Relaxed surfaces of ScLuCu2S4 (P3m1)

Miller indices refer to the conventional cell with roughly a = 3.8 Å, c = 12.2 Å. A slab's termination, or an adsorbate's site, needn't be the most stable one. Unless it was free, the lattice is the bulk crystal's, which may come from another functional.

A (01-14) slab (10 Cu, 5 Lu, 20 S and 5 Sc atoms), relaxed in r2SCAN with the first 10 atoms held:
40
Lattice="3.7883 0 0 0 17.8238 0 0 0 24.8897" pbc="T T F"
S 0 4.74 10.609
S 1.894 1.854 12.134
S 1.894 10.834 12.06
Cu 0 12.181 12.211
Cu 0 3.198 12.287
Sc 0 0.004 12.531
Lu 0 8.924 12.522
S 1.894 7.156 12.83
S 1.894 16.13 12.762
S 0 13.249 14.28
S 1.894 5.882 7.56
S 1.894 14.845 7.689
Cu 0 6.991 8.039
S 1.894 2.217 8.098
Lu 0 3.903 8.189
S 1.894 11.376 8.238
Cu 0 15.936 8.151
Sc 0 12.948 8.333
S 0 8.436 9.792
Cu 1.894 9.852 9.912
S 0 17.336 9.911
Cu 1.894 0.931 9.971
Lu 1.894 6.522 10.292
Sc 1.894 15.49 10.324
S 0 13.791 10.653
S 0 4.27 14.294
Cu 1.894 14.721 14.532
Cu 1.894 5.711 14.573
Sc 1.894 2.385 14.78
Lu 1.894 11.317 14.832
S 0 0.708 14.976
S 0 9.537 15.072
Cu 0 7.564 16.107
Cu 0 16.639 16.089
Sc 0 4.695 16.734
S 1.894 6.543 16.723
S 1.894 15.637 16.681
Lu 0 13.738 16.831
S 1.894 3.087 17.178
S 1.894 12.052 17.325

A (11-20) slab (12 Cu, 6 Lu, 24 S and 6 Sc atoms), relaxed in r2SCAN:
48
Lattice="6.5616 0 0 0 12.0611 0 0 0 24.7109" pbc="T T F"
S 4.519 4.664 7.387
S 2.131 7.577 7.533
S 4.605 10.794 7.522
S 2.123 1.407 7.629
Lu 0.036 6.072 7.796
Sc 0.078 0.007 8.02
Cu 3.937 2.64 8.124
Cu 3.938 8.765 8.111
Lu 3.339 5.981 9.304
Sc 3.372 12.011 9.347
Cu 1.164 8.427 9.427
S 5.46 1.583 9.525
Cu 1.141 2.325 9.47
S 1.115 4.595 9.507
S 5.475 7.666 9.477
S 1.179 10.677 9.653
S 2.192 1.532 11.418
Cu 4.365 2.35 11.448
S 4.386 4.617 11.355
S 2.212 7.624 11.394
Cu 4.387 8.454 11.447
S 4.427 10.714 11.369
Lu 0.023 6.024 11.474
Sc 0.033 12.051 11.545
Lu 3.304 6.024 13.237
Sc 3.313 12.051 13.166
S 5.473 1.532 13.293
Cu 1.085 2.35 13.263
S 5.492 7.624 13.317
Cu 1.106 8.454 13.264
S 1.146 10.714 13.342
S 1.105 4.617 13.355
S 4.46 10.677 15.058
S 2.179 1.583 15.186
Cu 4.422 2.325 15.241
S 4.396 4.595 15.204
S 2.194 7.666 15.233
Cu 4.445 8.427 15.284
Lu 0.058 5.981 15.407
Sc 0.091 12.011 15.364
Cu 0.656 2.64 16.587
Cu 0.657 8.765 16.6
Sc 3.358 0.007 16.69
Lu 3.316 6.072 16.915
S 5.404 1.407 17.082
S 5.412 7.577 17.178
S 1.325 10.794 17.188
S 1.238 4.664 17.324

A (01-14) slab (10 Cu, 5 Lu, 20 S and 5 Sc atoms), relaxed in r2SCAN with the first 16 atoms held:
40
Lattice="3.7883 0 0 0 17.8238 0 0 0 27.0356" pbc="T T F"
S 1.894 15.665 11.986
S 1.894 6.685 12.06
Cu 0 17.012 12.137
Cu 0 8.03 12.213
Lu 0 13.755 12.448
Sc 0 4.835 12.457
S 1.894 3.137 12.688
S 1.894 11.987 12.755
S 0 0.257 14.206
S 0 9.1 14.28
Cu 1.894 1.604 14.357
Cu 1.894 10.445 14.433
Sc 1.894 7.251 14.677
Lu 1.894 16.171 14.668
S 0 5.552 14.908
S 0 14.403 14.975
S 1.894 1.756 7.613
Cu 0 2.827 8.059
S 1.894 16.11 8.253
Sc 0 17.649 8.271
S 0 4.376 9.684
S 0 13.092 9.808
Cu 1.894 14.467 9.84
Cu 1.894 5.401 10.243
Sc 1.894 2.396 10.254
Lu 1.894 11.177 10.34
S 0 9.439 10.39
S 0 0.781 10.578
Cu 0 12.456 16.021
S 1.894 2.675 16.418
S 1.894 11.404 16.586
Cu 0 4.119 16.669
Sc 0 9.638 16.678
Lu 0 0.647 17.013
S 1.894 7.992 17.156
S 1.894 16.765 17.181
Cu 1.894 6.036 18.159
S 0 5.068 18.81
Lu 1.894 3.142 18.959
S 0 1.488 19.489

A (01-12) slab (8 Cu, 4 Lu, 16 S and 4 Sc atoms), relaxed in r2SCAN with the first 16 atoms held:
32
Lattice="3.7883 0 0 0 13.7304 0 0 0 25.0183" pbc="T T F"
S 0 5.108 10.546
S 1.894 12.054 10.502
Sc 0 0.005 10.832
Lu 1.894 6.881 10.826
S 0 8.837 11.007
S 1.894 1.884 11.055
Cu 0 3.107 11.634
Cu 1.894 10.063 11.585
S 1.894 6.676 13.427
S 0 13.622 13.384
Sc 1.894 1.573 13.714
Lu 0 8.449 13.708
S 0 3.452 13.937
S 1.894 10.405 13.889
Cu 1.894 4.675 14.516
Cu 0 11.631 14.467
S 1.894 3.591 7.287
S 0 10.58 7.46
Lu 0 5.162 7.948
Cu 1.894 1.486 8.009
Cu 0 8.428 8.05
Sc 1.894 12.076 8.018
S 1.894 7.161 8.129
S 0 0.271 8.24
S 1.894 1.491 16.371
Sc 0 3.195 16.37
Lu 1.894 10.096 16.435
S 0 8.292 16.45
Cu 0 6.081 16.624
Cu 1.894 13.044 16.616
S 1.894 4.908 16.871
S 0 11.888 16.875

A (01-13) slab (8 Cu, 4 Lu, 16 S and 4 Sc atoms), relaxed in r2SCAN with the first 16 atoms held:
32
Lattice="3.7883 0 0 -1.8942 15.5674 0 0 0 24.4139" pbc="T T F"
S 0 3.966 10.162
S 0 0.365 10.278
Sc 1.894 2.079 10.291
Cu 1.894 5.275 10.505
S 0 12.865 11.369
S 0 9.115 11.606
Lu 1.894 10.909 11.554
Cu 1.894 14.177 11.71
S 1.894 6.04 12.704
S 1.894 2.439 12.819
Sc 0 4.153 12.832
Cu 0 7.35 13.047
S 1.894 14.939 13.911
S 1.894 11.189 14.148
Lu 0 12.983 14.096
Cu 1.894 0.684 14.252
S 1.894 1.857 7.58
S 0 13.861 7.663
Sc 1.894 15.399 7.876
Cu 0 2.849 8.198
S 1.894 6.955 8.924
S 1.894 10.657 8.858
Cu 0 12.018 9.011
Lu 0 8.674 9.091
Cu 1.894 9.107 14.895
Sc 1.894 6.226 15.149
S 0 7.993 15.32
S 0 4.536 15.411
Cu 0 2.451 16.107
Lu 1.894 15.041 16.496
S 1.894 1.381 16.559
S 0 13.312 16.716
